Relaxed structures from a DFT study of Si on Hf's site near the interface of HfO2 on Si(001)

They can include metastable forms and reference structures, such as a clean host or a free molecule. Learned potentials proposed many of the starting structures, and made any amorphous part.

A periodic cell (H4Hf38O90Si105), relaxed in r2SCAN:
237
Lattice="10.8885 0 0 0 10.8885 0 -0.3885 -0.5417 31.6355" pbc="T T T"
O 6.693 9.616 0.031
O 1.428 9.331 0.076
O 1.179 4.13 0.222
Si 2.377 3.02 0.442
Si 7.785 8.375 0.394
Si 0.207 10.411 0.364
Si 5.599 10.77 0.553
Si 7.543 3.216 0.741
Si 0.076 5.229 0.73
Si 2.505 8.23 0.666
Si 5.897 5.019 0.752
Si 1.264 1.283 1.644
Si 9.448 9.433 1.746
Si 4.021 4.047 1.825
Si 6.807 6.805 1.929
Si 4.047 9.522 1.854
Si 6.723 1.38 1.953
Si 9.38 4.047 1.961
Si 1.286 6.762 2.005
Si 2.625 0.01 3.143
Si 10.795 2.588 3.144
Si 8.158 -0.029 3.167
Si 5.368 8.134 3.23
Si 10.743 8.127 3.244
Si 5.285 2.675 3.274
Si 2.708 5.401 3.253
Si 8.135 5.48 3.336
Si 1.274 4.006 4.516
Si 1.255 9.526 4.531
Si 6.749 9.519 4.537
Si 3.941 1.318 4.607
Si 9.464 1.301 4.585
Si 6.687 4.074 4.584
Si 4.01 6.785 4.614
Si 9.47 6.801 4.688
Si 5.356 -0.039 5.909
Si 2.597 2.69 5.949
Si 8.066 2.682 5.907
Si -0.048 5.381 5.933
Si 2.603 8.149 5.911
Si 10.8 -0.042 5.951
Si 5.348 5.42 5.974
Si 8.062 8.17 5.958
Si 1.244 1.335 7.305
Si 6.698 1.329 7.288
Si 9.432 4.045 7.266
Si 3.964 4.054 7.314
Si 1.274 6.768 7.305
Si 6.706 6.8 7.305
Si 3.98 9.495 7.266
Si 9.422 9.507 7.324
Si 2.619 -0.033 8.621
Si 10.768 2.697 8.649
Si 8.079 5.422 8.616
Si 5.315 8.136 8.647
Si 8.045 -0.027 8.675
Si 5.332 2.683 8.658
Si 2.615 5.414 8.689
Si 10.772 8.12 8.661
Si 3.941 1.318 10.009
Si 9.41 1.353 10.013
Si 1.227 4.046 10.035
Si 6.71 4.083 9.972
Si 3.985 6.779 10.036
Si 9.408 6.754 10.024
Si 1.264 9.5 9.984
Si 6.651 9.494 10.023
Si -0.088 -0.012 11.33
Si 8.058 2.748 11.344
Si 5.27 -0.039 11.384
Si 2.585 2.67 11.389
Si -0.124 5.407 11.408
Si 5.35 5.396 11.371
Si 2.604 8.149 11.364
Si 7.988 8.084 11.357
Si 6.615 1.431 12.625
Si 9.388 9.498 12.578
Si 3.974 4.034 12.715
Si 1.275 6.774 12.724
Si 1.229 1.321 12.786
Si 9.398 4.058 12.791
Si 6.656 6.729 12.801
Si 3.914 9.485 12.789
Si 8.013 0.042 13.802
Si 10.715 8.154 13.951
Si 5.295 2.696 14.129
Si 2.677 5.41 14.084
Si 5.244 8.079 14.138
Si 2.566 -0.034 14.191
Si -0.099 2.717 14.159
Si 8.018 5.365 14.197
Si 6.693 9.602 15.145
Si 9.259 1.32 15.294
Si 9.478 6.774 15.392
Si 1.137 9.423 15.433
Si 1.331 4.092 15.498
Si 3.976 1.311 15.562
Si 6.612 4.022 15.603
Si 3.938 6.722 15.634
Si 8.113 8.34 16.42
Si 1.992 7.612 16.649
Si 10.327 10.595 16.55
Si 5.561 -0.005 16.744
Si 0.345 5.868 16.679
Si 7.699 2.293 16.78
Si 2.913 2.965 16.886
Si 5.151 5.2 17.093
O 9.177 9.481 17.192
O 6.652 1.11 17.329
O 6.968 7.647 17.307
O 4.041 4.009 17.596
O 10.557 0.433 18.016
H 8.397 2.838 17.971
O 4.994 9.912 17.961
H 2.145 8.026 18.06
O -0.031 5.407 18.183
O 2.344 2.341 18.297
O 5.739 5.765 18.518
Hf 5.953 8.017 19.002
Hf 9.18 10.24 19.289
Hf 0.963 1.383 19.438
O 7.685 8.986 19.371
O 3.879 7.924 19.532
O 1.638 10.287 19.524
Hf 3.648 10.018 19.696
O 10.544 2.83 19.776
O 8.56 6.162 19.825
O 8.048 0.915 19.869
O 4.267 1.09 19.915
Hf 10.084 4.851 19.906
O 5.919 3.032 20.028
Hf 3.873 3.202 20.088
O 10.09 8.749 20.251
O 2.411 4.573 20.391
Hf 6.797 4.987 20.406
O 8.462 3.783 20.601
O 5.449 9.756 20.616
O 6.495 7.156 20.728
O 10.448 0.374 20.791
Hf 6.198 0.962 20.752
O 4.75 5.106 20.959
O 2.007 1.952 21.06
Hf 3.258 6.642 21.059
Hf 8.377 7.842 21.154
Hf 9.168 2.03 21.344
O 0.292 5.256 21.495
O 1.443 7.647 21.516
Hf 0.795 9.57 21.457
O 2.865 10.117 21.645
O 7.637 9.845 21.825
O 7.305 1.954 22.162
O 3.897 2.978 22.154
Hf 1.644 3.798 22.225
O 4.374 7.667 22.271
O 6.84 4.985 22.444
O 9.09 6.315 22.428
O 5.215 0.524 22.582
O -0.269 2.793 22.591
Hf 3.221 0.918 22.706
Hf 5.678 9.093 22.71
O 2.905 5.527 22.819
O 10.11 8.663 22.771
Hf 0.106 6.722 22.955
Hf 4.919 4.631 23.087
O 7.38 7.951 23.258
O 0.917 -0.356 23.375
O 9.149 0.789 23.436
O 1.971 2.245 23.695
Hf 8.59 9.742 23.655
O 0.81 4.913 23.97
Hf 7.765 5.99 24.034
Hf 0.175 1.427 24.057
Hf 6.896 1.514 24.137
O 5.79 3.172 24.171
O 1.575 7.705 24.287
O 6.675 10.38 24.311
O 3.315 -0.188 24.448
O 5.707 5.967 24.521
O 4.963 8.574 24.723
O 3.613 4.313 24.802
Hf 2.507 5.973 24.917
O 9.881 6.563 24.886
O 8.436 4.313 25.111
Hf 1.674 9.548 25.216
O 5.359 1.276 25.644
Hf 10.415 4.615 25.575
O 8.806 9.651 25.643
O -0.244 2.524 25.752
O 0.966 0.501 25.905
O 7.982 1.631 25.851
O 7.613 6.963 25.941
Hf 4.807 10.275 25.862
Hf 4.579 3.089 25.996
Hf 5.595 7.232 26.139
O 1.172 5.578 26.417
O 3.534 6.684 26.496
Hf 9.361 7.892 26.514
O 0.317 8.83 26.585
O 3.098 9.38 26.676
O 5.967 4.168 26.93
Si 0.228 1.467 27.028
O 6.162 9.165 27.022
O 3.063 2.789 27.119
Hf 7.835 3.397 27.062
Hf 8.021 -0.032 27.352
O 9.703 4.188 27.414
O 9.951 0.489 27.669
O 4.463 0.27 27.975
Hf 2.04 6.336 28.099
O 8.796 9.074 28.114
O 7.278 1.811 28.205
O 0.784 2.357 28.199
O 5.918 6.765 28.154
O 10.112 6.953 28.22
O 3.497 5.161 28.746
Hf 3.138 9.733 28.663
Hf -0.022 9.425 28.755
O 1.452 -0.188 28.87
Hf 2.419 3.301 28.905
O 7.716 4.575 28.875
O 1.697 8.148 28.877
Hf 5.616 4.899 29
O 6.96 -0.421 29.13
O 0.958 4.915 29.067
Hf 9.71 5.287 29.134
O 4.862 2.98 29.185
Hf 6.433 8.502 29.194
Hf 5.614 1.15 29.317
O 4.526 8.646 29.565
O 7.635 7.394 30.476
O 10.105 10.032 30.507
O 2.55 2.23 30.587
O 4.752 0.227 30.902
H 7.438 2.284 30.941
O 5.383 5.143 30.912
O 9.842 5.351 31.091
H 2.739 6.958 31.164

A periodic cell (H4Hf38O90Si105), relaxed in HSE06:
237
Lattice="10.8885 0 0 0 10.8885 0 -0.3885 -0.5417 31.6355" pbc="T T T"
O 6.679 9.592 0.056
O 1.196 4.114 0.25
O 1.483 9.326 0.163
Si 7.781 8.37 0.413
Si 0.243 10.38 0.407
Si 2.385 2.998 0.454
Si 5.605 10.755 0.575
Si 0.088 5.208 0.748
Si 2.544 8.21 0.734
Si 7.549 3.217 0.773
Si 5.907 5.019 0.762
Si 1.273 1.272 1.672
Si 4.032 4.033 1.829
Si 9.451 9.421 1.764
Si 6.815 6.797 1.949
Si 4.072 9.517 1.906
Si 6.73 1.371 1.968
Si 9.39 4.04 1.986
Si 1.291 6.74 2.032
Si 2.634 0.003 3.172
Si 8.167 -0.036 3.182
Si 10.802 2.578 3.165
Si 5.29 2.664 3.283
Si 2.718 5.378 3.267
Si 5.388 8.122 3.264
Si 10.746 8.114 3.26
Si 8.145 5.474 3.353
Si 1.282 3.993 4.532
Si 1.258 9.515 4.544
Si 3.948 1.315 4.625
Si 9.469 1.292 4.601
Si 6.692 4.065 4.59
Si 4.016 6.77 4.627
Si 6.765 9.513 4.559
Si 9.476 6.793 4.707
Si 5.363 -0.047 5.92
Si 8.069 2.674 5.913
Si -0.041 5.37 5.943
Si 2.607 8.136 5.918
Si 10.804 -0.054 5.962
Si 2.603 2.681 5.965
Si 5.354 5.407 5.984
Si 8.071 8.163 5.976
Si 1.247 1.325 7.313
Si 6.702 1.323 7.295
Si 3.969 4.046 7.324
Si 9.434 4.036 7.269
Si 1.278 6.759 7.312
Si 6.709 6.791 7.311
Si 3.983 9.485 7.268
Si 9.428 9.5 7.337
Si 2.622 -0.045 8.622
Si 8.082 5.413 8.617
Si 5.316 8.128 8.648
Si 8.046 -0.034 8.68
Si 5.335 2.673 8.663
Si 10.768 2.688 8.651
Si 2.618 5.407 8.693
Si 10.776 8.11 8.665
Si 3.942 1.308 10.006
Si 9.41 1.347 10.014
Si 1.226 4.038 10.032
Si 6.712 4.077 9.971
Si 9.409 6.745 10.022
Si 3.985 6.774 10.037
Si 1.265 9.492 9.984
Si 6.65 9.487 10.021
Si -0.09 -0.019 11.325
Si 8.058 2.742 11.34
Si 7.986 8.076 11.347
Si 5.268 -0.047 11.38
Si 2.583 2.66 11.379
Si -0.125 5.398 11.402
Si 5.349 5.389 11.364
Si 2.603 8.142 11.361
Si 6.612 1.426 12.615
Si 9.383 9.491 12.566
Si 3.969 4.025 12.699
Si 1.272 6.768 12.715
Si 1.226 1.314 12.776
Si 9.396 4.053 12.785
Si 6.655 6.725 12.791
Si 3.911 9.48 12.783
Si 8.006 0.033 13.787
Si 10.709 8.148 13.936
Si -0.101 2.711 14.146
Si 5.29 2.692 14.113
Si 2.672 5.4 14.065
Si 5.241 8.073 14.123
Si 2.561 -0.039 14.18
Si 8.015 5.363 14.184
Si 6.682 9.6 15.134
Si 9.256 1.311 15.272
Si 9.469 6.778 15.378
Si 1.128 9.416 15.414
Si 3.969 1.312 15.543
Si 1.325 4.09 15.48
Si 6.604 4.023 15.582
Si 3.932 6.71 15.605
Si 8.104 8.346 16.41
Si 10.32 10.589 16.54
Si 1.988 7.601 16.616
Si 5.548 -0.002 16.731
Si 7.693 2.289 16.743
Si 0.334 5.865 16.657
Si 2.908 2.967 16.868
Si 5.143 5.202 17.076
O 9.168 9.485 17.179
O 6.646 1.112 17.289
O 6.959 7.669 17.301
O 4.032 4.014 17.563
H 8.393 2.826 17.934
O 10.557 0.426 18.001
H 2.168 8.009 18.025
O 4.979 9.935 17.958
O -0.049 5.41 18.157
O 2.336 2.342 18.272
O 5.724 5.771 18.497
Hf 5.947 8.032 18.999
Hf 9.174 10.254 19.28
Hf 0.958 1.397 19.429
O 7.681 8.995 19.371
O 3.874 7.947 19.531
O 1.639 10.31 19.526
O 10.527 2.837 19.746
Hf 3.642 10.037 19.712
O 8.552 6.168 19.815
O 8.036 0.918 19.875
O 4.267 1.104 19.933
Hf 10.071 4.858 19.888
O 5.907 3.043 20.044
Hf 3.863 3.216 20.108
O 10.083 8.772 20.245
O 2.413 4.595 20.404
Hf 6.79 4.998 20.411
O 8.455 3.795 20.594
O 5.448 9.775 20.618
O 6.492 7.16 20.713
O 10.445 0.39 20.778
Hf 6.193 0.979 20.769
O 2.02 1.99 21.035
O 4.747 5.119 20.966
Hf 3.258 6.661 21.066
Hf 8.373 7.856 21.143
Hf 9.168 2.044 21.339
O 0.282 5.276 21.473
O 1.439 7.673 21.521
Hf 0.777 9.595 21.476
O 2.836 10.154 21.657
O 7.631 9.862 21.83
O 7.301 1.963 22.175
O 3.896 2.989 22.165
Hf 1.623 3.816 22.227
O 4.368 7.706 22.259
O 9.072 6.326 22.406
O -0.251 2.789 22.537
O 6.824 4.989 22.451
O 5.202 0.526 22.6
Hf 3.208 0.948 22.71
O 10.084 8.68 22.74
Hf 5.679 9.117 22.705
O 2.928 5.547 22.826
Hf 0.088 6.747 22.933
Hf 4.908 4.633 23.099
O 7.373 7.973 23.252
O 0.88 -0.375 23.433
O 9.13 0.817 23.454
Hf 8.589 9.77 23.645
O 1.965 2.257 23.68
O 0.814 5.009 23.948
Hf 7.747 6.007 24.022
Hf 0.143 1.502 24.123
Hf 6.911 1.53 24.156
O 5.773 3.172 24.194
O 1.563 7.745 24.296
O 6.685 10.402 24.316
O 3.278 -0.148 24.483
O 5.684 5.987 24.521
O 4.952 8.606 24.714
O 3.603 4.337 24.83
O 9.838 6.627 24.834
Hf 2.498 6.009 24.902
O 8.375 4.382 25.167
Hf 1.633 9.586 25.211
O -0.288 2.757 25.487
Hf 10.414 4.644 25.572
O 8.814 9.645 25.649
O 5.375 1.285 25.68
Hf 4.793 10.292 25.848
O 7.999 1.611 25.891
O 7.58 6.99 25.923
O 0.878 0.522 26.01
Hf 4.569 3.096 26.006
Hf 5.575 7.254 26.129
O 1.181 5.63 26.42
Hf 9.329 7.877 26.445
O 3.533 6.705 26.507
O 0.285 8.812 26.607
O 3.099 9.385 26.689
O 5.972 4.112 26.975
O 6.142 9.19 27.012
Hf 7.874 3.395 27.069
O 3.09 2.774 27.189
Hf 8.004 -0.033 27.371
O 9.701 4.261 27.431
Si 0.532 0.901 27.581
O 9.926 0.266 27.883
O 4.424 0.284 28.023
Hf 2.069 6.352 28.094
O 5.947 6.75 28.137
O 8.661 8.949 28.113
O 7.292 1.795 28.232
O 0.743 2.318 28.233
O 10.151 7.036 28.29
O 1.336 -0.2 28.541
Hf 3.164 9.703 28.654
O 3.5 5.153 28.751
Hf -0.179 9.186 28.758
Hf 2.382 3.316 28.924
O 7.73 4.583 28.897
O 1.705 8.166 28.931
Hf 5.631 4.883 29.014
O 6.954 -0.428 29.142
O 0.962 4.932 29.055
Hf 9.71 5.315 29.145
Hf 6.496 8.478 29.154
Hf 5.617 1.149 29.345
O 4.895 2.98 29.278
O 4.55 8.624 29.47
O 7.66 7.404 30.498
O 10.197 9.951 30.52
O 2.513 2.193 30.583
O 4.744 0.19 30.916
O 5.403 5.156 30.931
H 7.466 2.286 30.98
O 9.864 5.311 31.096
H 2.781 6.954 31.224

A periodic cell (H4Hf38O90Si105, charge -1, net moment 1 μB), relaxed in HSE06:
237
Lattice="10.8885 0 0 0 10.8885 0 -0.3885 -0.5417 31.6355" pbc="T T T"
O 6.678 9.602 0.075
O 1.488 9.329 0.168
O 1.198 4.119 0.258
Si 7.777 8.378 0.426
Si 0.244 10.379 0.412
Si 2.386 3.001 0.464
Si 5.61 10.768 0.596
Si 7.553 3.22 0.793
Si 5.91 5.02 0.773
Si 0.088 5.213 0.754
Si 2.549 8.217 0.752
Si 1.272 1.276 1.683
Si 4.033 4.037 1.842
Si 9.452 9.426 1.775
Si 4.073 9.527 1.925
Si 6.732 1.379 1.994
Si 9.393 4.049 2.002
Si 1.29 6.746 2.045
Si 6.812 6.802 1.961
Si 2.631 0.009 3.191
Si 8.17 -0.033 3.202
Si 10.804 2.583 3.181
Si 5.29 2.672 3.305
Si 2.717 5.383 3.283
Si 5.388 8.127 3.282
Si 10.747 8.119 3.277
Si 8.144 5.481 3.37
Si 3.946 1.321 4.648
Si 9.472 1.297 4.621
Si 1.284 3.997 4.553
Si 6.693 4.072 4.613
Si 4.016 6.774 4.646
Si 1.257 9.52 4.566
Si 6.766 9.516 4.58
Si 9.475 6.799 4.727
Si 5.363 -0.043 5.941
Si 8.07 2.679 5.935
Si 2.608 8.139 5.94
Si 10.804 -0.049 5.986
Si 2.602 2.686 5.991
Si -0.04 5.375 5.964
Si 5.355 5.414 6.008
Si 8.072 8.168 6
Si 1.247 1.328 7.341
Si 6.703 1.326 7.318
Si 9.437 4.04 7.294
Si 1.279 6.762 7.336
Si 6.711 6.797 7.338
Si 3.985 9.487 7.293
Si 3.97 4.051 7.35
Si 9.428 9.505 7.364
Si 2.622 -0.044 8.645
Si 8.086 5.418 8.64
Si 8.046 -0.029 8.704
Si 5.336 2.677 8.685
Si 10.768 2.691 8.677
Si 2.619 5.411 8.718
Si 5.317 8.132 8.675
Si 10.778 8.113 8.688
Si 3.942 1.31 10.028
Si 9.408 1.35 10.04
Si 6.715 4.081 9.991
Si 9.414 6.749 10.049
Si 1.266 9.493 10.01
Si 6.651 9.493 10.048
Si 1.227 4.043 10.058
Si 3.986 6.777 10.063
Si -0.092 -0.019 11.339
Si 5.267 -0.042 11.397
Si 2.584 2.661 11.393
Si 8.056 2.747 11.357
Si -0.118 5.405 11.423
Si 5.352 5.39 11.38
Si 2.602 8.14 11.381
Si 7.99 8.08 11.362
Si 6.606 1.434 12.63
Si 9.385 9.492 12.584
Si 3.979 4.018 12.711
Si 1.284 6.761 12.744
Si 1.226 1.314 12.788
Si 9.4 4.057 12.799
Si 6.66 6.726 12.803
Si 3.911 9.483 12.798
Si 8.006 0.039 13.772
Si 10.713 8.145 13.925
Si -0.097 2.712 14.148
Si 5.289 2.689 14.115
Si 2.687 5.391 14.063
Si 5.244 8.071 14.124
Si 2.558 -0.036 14.182
Si 8.018 5.366 14.186
Si 6.679 9.612 15.123
Si 9.248 1.314 15.262
Si 9.477 6.783 15.368
Si 1.121 9.417 15.404
Si 3.971 1.31 15.546
Si 1.334 4.095 15.48
Si 6.603 4.022 15.578
Si 3.939 6.702 15.604
Si 8.109 8.352 16.379
Si 10.317 10.592 16.511
Si 0.342 5.873 16.635
Si 1.991 7.601 16.591
Si 5.552 -0.001 16.72
Si 7.689 2.287 16.727
Si 2.916 2.972 16.86
Si 5.149 5.198 17.065
O 9.165 9.491 17.171
O 6.643 1.115 17.297
O 6.978 7.669 17.293
O 4.041 4.011 17.587
H 8.392 2.826 17.918
O 10.566 0.424 17.985
H 2.182 8.02 17.997
O 4.99 9.931 17.962
O -0.051 5.414 18.141
O 2.351 2.35 18.28
O 5.738 5.771 18.492
Hf 5.954 8.027 18.968
Hf 9.175 10.251 19.25
Hf 0.957 1.391 19.403
O 7.677 8.998 19.372
O 3.879 7.945 19.528
O 1.642 10.308 19.521
O 10.531 2.836 19.737
Hf 3.646 10.031 19.694
O 8.554 6.174 19.812
O 8.035 0.91 19.868
O 4.258 1.103 19.941
Hf 10.073 4.859 19.86
O 5.899 3.042 20.038
Hf 3.853 3.215 20.064
O 10.081 8.774 20.229
O 2.408 4.595 20.392
Hf 6.784 5.003 20.389
O 8.449 3.794 20.561
O 5.438 9.785 20.625
O 6.49 7.165 20.704
O 10.444 0.389 20.763
Hf 6.191 0.985 20.757
O 4.742 5.122 20.949
O 2.012 1.988 21.021
Hf 3.256 6.658 21.049
Hf 8.372 7.855 21.128
Hf 9.168 2.048 21.309
O 0.275 5.269 21.458
O 1.433 7.669 21.511
Hf 0.773 9.594 21.459
O 2.83 10.154 21.651
O 7.62 9.856 21.834
O 3.886 2.995 22.143
O 7.308 1.968 22.162
Hf 1.621 3.808 22.205
O 4.364 7.697 22.252
O 6.817 4.987 22.436
O 9.067 6.318 22.402
O -0.258 2.781 22.527
O 5.213 0.546 22.603
Hf 3.214 0.955 22.682
O 10.072 8.669 22.723
Hf 5.678 9.106 22.689
O 2.922 5.543 22.813
Hf 0.083 6.738 22.917
Hf 4.901 4.627 23.077
O 7.366 7.963 23.251
O 0.856 -0.392 23.431
O 9.118 0.807 23.458
Hf 8.585 9.759 23.638
O 1.961 2.243 23.663
O 0.809 5.001 23.937
Hf 7.74 5.999 24.009
Hf 0.136 1.494 24.106
Hf 6.9 1.519 24.133
O 5.771 3.168 24.18
O 1.558 7.737 24.288
O 6.673 10.39 24.317
O 3.273 -0.161 24.461
O 5.678 5.975 24.515
O 4.947 8.589 24.705
O 3.596 4.326 24.813
O 9.835 6.62 24.829
Hf 2.493 5.999 24.887
O 8.372 4.374 25.159
Hf 1.629 9.581 25.194
O -0.29 2.746 25.476
Hf 10.41 4.634 25.56
O 8.804 9.634 25.646
O 5.361 1.279 25.666
Hf 4.792 10.282 25.823
O 7.983 1.602 25.883
O 7.575 6.978 25.92
O 0.878 0.514 26.003
Hf 4.567 3.093 25.992
Hf 5.571 7.243 26.12
O 1.177 5.619 26.409
Hf 9.325 7.867 26.438
O 3.529 6.69 26.499
O 0.28 8.803 26.599
O 3.1 9.375 26.673
O 5.969 4.106 26.969
O 6.133 9.183 27.006
Hf 7.87 3.384 27.058
O 3.092 2.777 27.18
Hf 7.999 -0.041 27.361
O 9.7 4.246 27.422
Si 0.53 0.891 27.573
O 9.923 0.259 27.876
O 4.413 0.281 28.026
Hf 2.067 6.339 28.082
O 5.94 6.743 28.136
O 8.659 8.94 28.109
O 7.291 1.788 28.229
O 0.75 2.305 28.228
O 10.145 7.023 28.286
O 1.333 -0.213 28.534
Hf 3.16 9.69 28.634
O 3.5 5.149 28.752
Hf -0.184 9.176 28.753
Hf 2.389 3.306 28.922
O 7.73 4.577 28.89
O 1.701 8.152 28.92
O 0.963 4.918 29.045
Hf 5.631 4.874 29.014
O 6.949 -0.436 29.133
Hf 9.714 5.299 29.139
Hf 6.491 8.471 29.15
Hf 5.614 1.141 29.345
O 4.888 2.973 29.271
O 4.548 8.628 29.471
O 7.647 7.412 30.507
O 10.203 9.939 30.519
O 2.51 2.196 30.59
O 4.763 0.204 30.932
O 5.413 5.14 30.931
H 7.466 2.285 30.999
O 9.87 5.304 31.09
H 2.788 6.961 31.243
